Relaxed surfaces of NbO2 (I41/a)

Miller indices refer to the conventional cell with roughly a = 13.7 Å, c = 6.0 Å. A slab's termination, or an adsorbate's site, needn't be the most stable one. Unless it was free, the lattice is the bulk crystal's, which may come from another functional.

A (100) slab (32 Nb and 64 O atoms), relaxed in r2SCAN:
96
Lattice="5.9903 0 0 0 13.728 0 0 0 28.154" pbc="T T F"
O 0.038 1.727 7.511
O 3.075 1.722 7.515
O 2.915 8.586 7.515
O 5.952 8.592 7.511
Nb 1.581 1.589 8.611
Nb 4.409 8.453 8.611
Nb 4.59 1.878 8.735
O 1.516 3.716 8.7
O 4.47 3.864 8.725
O 4.483 6.463 8.732
O 1.516 6.61 8.733
Nb 1.401 8.742 8.735
O 4.475 10.58 8.7
O 1.521 10.728 8.725
O 1.507 13.327 8.732
O 4.475 13.474 8.733
Nb 0.142 5.159 9.066
Nb 5.848 12.023 9.066
Nb 2.858 5.163 9.215
Nb 3.133 12.027 9.215
O 0.038 1.731 10.149
O 3.013 1.749 10.122
O 2.977 8.613 10.122
O 5.953 8.595 10.149
O 5.957 5.133 10.919
O 0.033 11.997 10.919
O 2.973 5.143 11.042
O 3.018 12.007 11.042
Nb 2.831 1.714 12.124
Nb 3.159 8.578 12.124
O 4.491 0.335 12.238
O 4.49 3.086 12.246
O 1.5 7.199 12.238
O 1.5 9.95 12.246
O 1.543 0.168 12.262
Nb 0.142 1.71 12.286
O 1.531 3.267 12.283
O 4.448 7.032 12.262
Nb 5.848 8.574 12.286
O 4.459 10.131 12.283
Nb 4.618 5.028 12.515
Nb 1.312 5.257 12.515
Nb 1.372 11.892 12.515
Nb 4.678 12.121 12.515
O 2.964 5.153 13.885
O 3.027 12.017 13.885
O 5.943 5.13 14.027
O 0.047 11.994 14.027
O 3.042 1.734 14.127
O 2.948 8.598 14.127
O 0.032 1.711 14.27
O 5.959 8.575 14.27
Nb 1.683 1.607 15.639
Nb 4.367 1.836 15.639
Nb 4.307 8.471 15.639
Nb 1.623 8.7 15.639
O 1.464 3.597 15.871
O 4.495 3.778 15.908
Nb 2.853 5.154 15.868
O 4.495 6.529 15.916
O 1.453 6.696 15.892
O 4.526 10.461 15.871
O 1.495 10.642 15.908
Nb 3.138 12.018 15.868
O 1.495 13.393 15.916
O 4.538 13.56 15.892
Nb 0.164 5.15 16.03
Nb 5.827 12.014 16.03
O 0.023 1.721 17.112
O 5.968 8.585 17.112
O 3.028 1.731 17.235
O 2.962 8.595 17.235
O 2.958 5.133 18.005
O 5.972 5.115 18.032
O 0.018 11.979 18.032
O 3.033 11.997 18.005
Nb 0.138 1.701 18.939
Nb 5.853 8.565 18.939
Nb 2.853 1.705 19.088
Nb 3.137 8.569 19.088
O 1.479 0.254 19.421
O 4.502 0.401 19.422
O 4.516 3 19.429
Nb 4.396 4.986 19.419
O 4.511 7.118 19.421
O 1.488 7.265 19.422
O 1.474 9.864 19.429
Nb 1.594 11.85 19.419
O 1.479 3.148 19.454
Nb 1.414 5.275 19.543
O 4.511 10.012 19.454
Nb 4.576 12.139 19.543
O 2.957 5.137 20.643
O 5.911 5.142 20.64
O 0.08 12.006 20.64
O 3.033 12.001 20.643

A (100) slab (32 Nb and 64 O atoms), relaxed in r2SCAN:
96
Lattice="5.9903 0 0 0 13.728 0 0 0 28.1587" pbc="T T F"
O 2.994 5.14 7.515
O 5.96 5.144 7.529
O 0.03 12.008 7.529
O 2.996 12.004 7.515
Nb 1.485 5.282 8.637
Nb 4.505 12.146 8.637
O 1.512 0.258 8.734
O 4.48 0.406 8.744
O 4.485 2.998 8.73
O 1.515 3.151 8.71
Nb 4.459 4.985 8.723
O 4.478 7.122 8.734
O 1.51 7.27 8.744
O 1.505 9.862 8.73
O 4.475 10.015 8.71
Nb 1.531 11.849 8.723
Nb 0.149 1.705 9.078
Nb 5.842 8.569 9.078
Nb 2.858 1.707 9.222
Nb 3.132 8.571 9.222
O 0.005 5.118 10.138
O 2.986 5.136 10.149
O 3.005 12 10.149
O 5.985 11.982 10.138
O 5.964 1.731 10.933
O 0.026 8.595 10.933
O 2.976 1.722 11.052
O 3.015 8.586 11.052
Nb 0.19 5.158 12.141
Nb 5.8 12.022 12.141
O 4.492 3.777 12.249
O 1.498 10.641 12.249
O 1.55 3.602 12.301
Nb 2.868 5.155 12.264
O 4.504 6.537 12.254
O 1.544 6.701 12.279
O 4.44 10.466 12.301
Nb 3.122 12.019 12.264
O 1.486 13.401 12.254
O 4.446 13.565 12.279
Nb 1.333 1.608 12.526
Nb 4.613 1.848 12.523
Nb 4.657 8.472 12.526
Nb 1.377 8.712 12.523
O 2.976 1.712 13.878
O 3.015 8.576 13.878
O 5.943 1.746 14.034
O 0.047 8.61 14.034
O 5.943 5.118 14.125
O 0.047 11.982 14.125
O 2.976 5.152 14.281
O 3.015 12.016 14.281
Nb 4.613 5.016 15.635
Nb 1.333 5.256 15.633
Nb 1.377 11.88 15.635
Nb 4.657 12.12 15.633
O 1.544 0.163 15.879
O 4.504 0.327 15.905
Nb 2.868 1.709 15.895
O 4.492 3.087 15.91
O 1.55 3.262 15.857
O 4.446 7.027 15.879
O 1.486 7.191 15.905
Nb 3.122 8.573 15.895
O 1.498 9.951 15.91
O 4.44 10.126 15.857
Nb 0.19 1.706 16.018
Nb 5.8 8.57 16.018
O 2.976 5.142 17.106
O 3.015 12.006 17.106
O 5.964 5.133 17.225
O 0.026 11.997 17.225
O 0.005 1.746 18.021
O 2.986 1.728 18.01
O 3.005 8.592 18.01
O 5.985 8.61 18.021
Nb 2.858 5.157 18.937
Nb 3.132 12.021 18.937
Nb 0.149 5.159 19.08
Nb 5.842 12.023 19.08
Nb 4.459 1.879 19.436
O 1.515 3.713 19.449
O 4.485 3.866 19.429
O 4.48 6.458 19.414
O 1.512 6.606 19.425
Nb 1.531 8.743 19.436
O 4.475 10.577 19.449
O 1.505 10.73 19.429
O 1.51 13.322 19.414
O 4.478 13.47 19.425
Nb 1.485 1.582 19.522
Nb 4.505 8.446 19.522
O 2.994 1.724 20.644
O 5.96 1.72 20.629
O 0.03 8.584 20.629
O 2.996 8.588 20.644

A (110) slab (32 Nb and 64 O atoms), relaxed in r2SCAN with the first 56 atoms held:
96
Lattice="5.9903 0 0 2.9952 9.7072 0 0 0 33.9528" pbc="T T F"
O 6.009 1.457 11.86
O 2.987 6.299 11.887
O 2.934 1.344 12.002
O 6.034 6.193 11.993
O 4.554 3.756 12.249
O 7.532 8.619 12.244
O 4.485 8.725 12.35
O 1.479 3.898 12.362
Nb 5.832 0.102 13.219
Nb 3.172 4.948 13.24
Nb 5.832 4.752 13.444
Nb 6.167 9.613 13.423
O 1.479 0.956 14.301
O 7.48 5.836 14.313
O 4.554 1.097 14.414
O 4.536 5.942 14.419
O 2.934 3.509 14.661
O 3.039 8.368 14.67
O 6.009 3.396 14.803
O 5.982 8.262 14.776
Nb 1.656 2.315 15.656
Nb 7.665 7.189 15.664
Nb 4.316 2.518 15.852
Nb 4.335 7.393 15.86
O 5.999 1.445 16.741
O 5.972 6.311 16.714
O 2.952 1.339 16.847
O 3.056 6.198 16.856
O 1.454 3.765 17.097
O 7.427 8.61 17.103
O 4.501 3.871 17.203
O 4.511 8.751 17.216
Nb 5.814 0.094 18.094
Nb 6.148 4.956 18.073
Nb 2.819 4.76 18.276
Nb 6.148 9.605 18.297
O 1.506 0.982 19.167
O 4.511 5.809 19.154
O 4.449 1.089 19.273
O 7.427 5.951 19.268
O 5.947 3.515 19.523
O 3.056 8.363 19.515
O 3.003 3.408 19.63
O 5.972 8.25 19.656
Nb 1.321 2.336 20.518
Nb 4.335 7.168 20.51
Nb 4.651 2.539 20.714
Nb 7.665 7.371 20.706
O 3.014 1.457 21.568
O 5.982 6.299 21.594
O 5.929 1.344 21.709
O 3.039 6.193 21.7
O 1.558 3.756 21.956
O 4.536 8.619 21.951
O 4.474 3.898 22.069
O 7.48 8.725 22.057
O 4.589 4.648 7.373
O 4.548 9.407 7.45
O 1.426 4.473 7.454
O 7.43 9.282 7.536
Nb 3.009 4.873 8.355
Nb 3.008 9.627 8.508
Nb 2.97 0.357 8.751
Nb 5.969 5.131 8.799
O 4.673 1.33 9.194
O 7.648 6.171 9.182
O 1.266 1.264 9.389
O 4.275 6.087 9.403
O 3.002 3.585 9.727
O 5.994 3.696 9.921
O 3.013 8.389 9.893
O 6.004 8.598 9.88
Nb 7.299 7.248 10.842
Nb 4.297 2.391 10.853
Nb 1.677 2.521 10.96
Nb 4.68 7.349 10.97
Nb 2.822 0.085 22.969
Nb 6.181 4.925 22.979
Nb 2.809 4.822 23.114
Nb 3.197 9.677 23.086
O 4.505 1.106 24.047
O 4.5 6.119 24.026
O 1.507 1.319 24.058
O 7.477 6.008 24.223
O 5.752 3.667 24.528
O 6.213 8.528 24.551
O 2.848 8.595 24.735
O 3.175 3.759 24.785
Nb 4.525 7.559 25.143
Nb 1.471 2.778 25.198
Nb 4.502 2.337 25.437
Nb 7.478 7.309 25.584
O 2.936 1.957 26.394
O 6.047 2.149 26.503
O 3.071 6.931 26.494
O 5.901 7.064 26.568

A (101) slab (32 Nb and 64 O atoms), relaxed in r2SCAN:
96
Lattice="10.1588 0 0 0.8831 10.1203 0 0 0 26.0786" pbc="T T F"
O 2.744 9.571 7.441
O 7.425 4.537 7.504
O 7.265 1.647 7.823
O 4.561 4.509 8.134
O 2.537 6.728 8.217
Nb 1.261 8.337 8.347
O 10.021 9.638 8.295
Nb 6.012 3.075 8.368
Nb 2.99 0.44 8.52
Nb 8.523 5.541 8.557
O 4.448 1.742 8.656
O 9.98 6.88 8.691
O 1.829 4.011 9.041
O 7.238 9.197 9.104
Nb 7.634 0.404 9.241
Nb 3.205 5.261 9.167
O 1.621 1.298 9.585
O 9.28 4.113 9.6
O 7.182 6.405 9.646
O 4.562 9.107 9.592
Nb 0.438 2.766 9.983
Nb 5.941 7.823 10.034
O 6.607 3.725 10.144
O 1.889 8.783 10.158
O 9.049 1.446 10.404
O 4.475 6.432 10.417
Nb 5.179 2.322 10.668
Nb 10.632 7.402 10.712
O 3.747 3.873 10.926
O 1.853 5.909 10.97
O 9.267 8.843 10.978
O 6.502 0.86 11.053
Nb 7.873 4.914 11.106
Nb 3.241 9.989 11.069
O 3.734 1.095 11.666
O 9.261 6.126 11.704
O 1.017 3.266 11.784
O 6.521 8.329 11.834
Nb 2.541 4.587 12.233
Nb 9.681 1.95 12.305
Nb 5.026 6.996 12.339
Nb 8.068 9.616 12.27
O 0.867 0.397 12.395
O 8.28 3.395 12.438
O 6.414 5.45 12.431
O 3.632 8.46 12.373
O 5.596 2.818 12.753
O 0.942 7.863 12.764
O 8.334 0.639 13.315
O 3.68 5.684 13.326
O 2.862 3.052 13.648
O 0.995 5.107 13.64
O 5.643 0.041 13.706
Nb 4.249 1.505 13.74
O 8.409 8.104 13.684
Nb 6.735 3.915 13.845
Nb 9.754 6.551 13.774
Nb 2.091 9.005 13.809
O 2.755 0.173 14.244
O 8.258 5.236 14.295
O 10.174 2.376 14.374
O 5.542 7.407 14.412
Nb 1.402 3.588 14.973
O 2.773 7.642 15.026
Nb 6.918 8.633 15.01
O 7.423 2.593 15.109
O 0.891 9.779 15.1
O 5.528 4.628 15.152
Nb 8.802 1.1 15.367
Nb 4.096 6.179 15.41
O 4.8 2.069 15.661
O 10.386 7.055 15.675
O 2.669 4.776 15.935
O 8.269 9.839 15.92
Nb 3.335 0.679 16.044
Nb 8.838 5.735 16.096
O 2.093 2.097 16.433
O 10.154 4.389 16.478
O 7.655 7.204 16.494
O 5.597 9.515 16.487
Nb 1.642 8.098 16.838
Nb 6.071 3.241 16.912
O 7.447 4.49 17.038
O 2.92 9.425 16.974
O 9.454 1.621 17.388
O 4.828 6.759 17.423
Nb 0.753 2.961 17.522
Nb 6.286 8.061 17.559
Nb 8.015 0.164 17.732
Nb 3.264 5.427 17.711
O 10.296 8.984 17.784
O 6.738 1.773 17.861
O 4.715 3.993 17.945
O 2.01 6.854 18.256
O 1.851 3.964 18.575
O 7.415 9.051 18.638
